Relaxed structures from a DFT study of Ruddlesden-Popper Ca2TiO4; (001) film at 0% biaxial strain

They can include metastable forms, forms that only their symmetry keeps from distorting, and reference structures, such as a clean host or a free molecule. Many lattices were held, and may come from another functional. Learned potentials proposed many of the starting structures, and made any amorphous part.

A crystal, started in the Ruddlesden–Popper n = 1 structure (Ca2TiO4), loosely relaxed in PBEsol while clamped as a (001) film:
{"group": "P2_1/c", "cell": {"a": 6.45, "b": 5.393, "c": 5.393, "beta": 113.69}, "sites": [["Ca", "4e", 0.2034, 0.0135, 0.3273], ["O", "4e", 0.1728, 0.0584, 0.8579], ["O", "4e", 0.462, 0.7099, 0.1913], ["Ti", "2b", 0.5, 0, 0]]}

A crystal, started in the Ruddlesden–Popper n = 1 structure (Ca2TiO4), loosely relaxed in PBEsol while clamped as a (001) film:
{"group": "P2_1/c", "cell": {"a": 5.393, "b": 5.393, "c": 11.775, "beta": 90.2}, "sites": [["Ca", "4e", 0.0205, 0.5217, 0.3515], ["Ca", "4e", 0.4865, 0.5124, 0.852], ["O", "4e", 0.0382, 0.5431, 0.8355], ["O", "4e", 0.215, 0.7147, 0.5239], ["O", "4e", 0.2866, 0.2134, 0.5], ["O", "4e", 0.4557, 0.5395, 0.3354], ["Ti", "2b", 0.5, 0, 0], ["Ti", "2c", 0, 0, 0.5]]}

A crystal, started in the Ruddlesden–Popper n = 1 structure (Ca2TiO4), relaxed in PBEsol while clamped as a (001) film:
{"group": "Pbca", "cell": {"a": 5.393, "b": 5.393, "c": 11.78}, "sites": [["Ca", "8c", 0.0121, 0.5339, 0.8512], ["O", "8c", 0.0601, 0.5176, 0.3361], ["O", "8c", 0.2097, 0.7093, 0.02], ["Ti", "4a", 0, 0, 0]]}

A crystal, started in the Ruddlesden–Popper n = 1 structure (Ca2TiO4), relaxed in r2SCAN+rVV10 while clamped as a (001) film:
{"group": "Pbca", "cell": {"a": 5.377, "b": 5.377, "c": 11.888}, "sites": [["Ca", "8c", 0.011, 0.5284, 0.8509], ["O", "8c", 0.0528, 0.5139, 0.3363], ["O", "8c", 0.2089, 0.7087, 0.0174], ["Ti", "4a", 0, 0, 0]]}

A crystal, started in the Ruddlesden–Popper n = 1 structure (Ca2TiO4), relaxed in LDA while clamped as a (001) film:
{"group": "Pbca", "cell": {"a": 5.336, "b": 5.336, "c": 11.668}, "sites": [["Ca", "8c", 0.0114, 0.5351, 0.851], ["O", "8c", 0.0611, 0.518, 0.3358], ["O", "8c", 0.2084, 0.708, 0.0203], ["Ti", "4a", 0, 0, 0]]}
